Relaxed structures: PtSeS on MoSTe

In the stack, the two sheets are strained by up to about 3% to share a cell.

The stack (Mo13Pt12S25Se12Te13), relaxed in r2SCAN+rVV10:
75
Lattice="12.2937 0 0 -6.1468 10.6466 0 0 0 23.5599" pbc="T T F"
S 7.092 0.274 7.021
S 3.782 1.092 7.02
S 0.473 1.909 7.02
S 9.457 2.729 7.02
S 6.147 3.549 7.021
S 2.838 4.368 7.019
S -0.472 5.188 7.019
S 8.51 6.006 7.02
S 5.202 6.826 7.02
S 1.889 7.644 7.019
S -1.418 8.461 7.019
S -4.729 9.282 7.02
S 4.257 10.101 7.02
Mo 0 0 8.472
Mo 8.983 0.818 8.471
Mo 5.674 1.639 8.471
Mo 2.366 2.457 8.469
Mo -0.945 3.274 8.468
Mo 8.039 4.093 8.47
Mo 4.73 4.916 8.469
Mo 1.419 5.733 8.466
Mo -1.892 6.55 8.468
Mo 7.093 7.371 8.471
Mo 3.783 8.191 8.469
Mo 0.47 9.01 8.468
Mo -2.838 9.828 8.47
Te 7.088 0.273 10.342
Te 3.784 1.093 10.343
Te 0.478 1.912 10.339
Te 9.459 2.727 10.341
Te 6.148 3.55 10.344
Te 2.841 4.373 10.335
Te -0.47 5.184 10.33
Te 8.512 6 10.34
Te 5.2 6.828 10.34
Te 1.886 7.647 10.332
Te -1.422 8.459 10.336
Te -4.728 9.28 10.343
Te 4.253 10.102 10.342
S 2.358 0.171 13.949
S 8.506 0.172 13.949
S 5.434 1.944 13.948
S 8.503 3.721 13.95
S 5.433 9.041 13.949
S -0.719 1.945 13.951
S 2.356 3.715 13.955
S -0.718 5.497 13.959
S 5.432 5.489 13.95
S -3.788 7.271 13.951
S 2.363 7.264 13.958
S -0.709 9.047 13.954
Pt 0.31 0.17 15.201
Pt 6.458 0.171 15.204
Pt 3.384 1.943 15.202
Pt 9.53 1.945 15.203
Pt 0.309 3.718 15.204
Pt 6.456 3.718 15.203
Pt -2.765 5.494 15.204
Pt 3.384 5.492 15.205
Pt 0.31 7.269 15.206
Pt 6.456 7.268 15.201
Pt -2.764 9.043 15.202
Pt 3.384 9.043 15.202
Se 4.409 0.17 16.594
Se 10.555 0.171 16.593
Se 1.335 1.944 16.593
Se 7.482 1.946 16.595
Se -1.74 3.719 16.594
Se 4.409 3.716 16.595
Se 1.335 5.493 16.594
Se 7.48 5.493 16.594
Se -1.739 7.269 16.594
Se 4.408 7.268 16.593
Se -4.812 9.041 16.592
Se 1.336 9.043 16.594
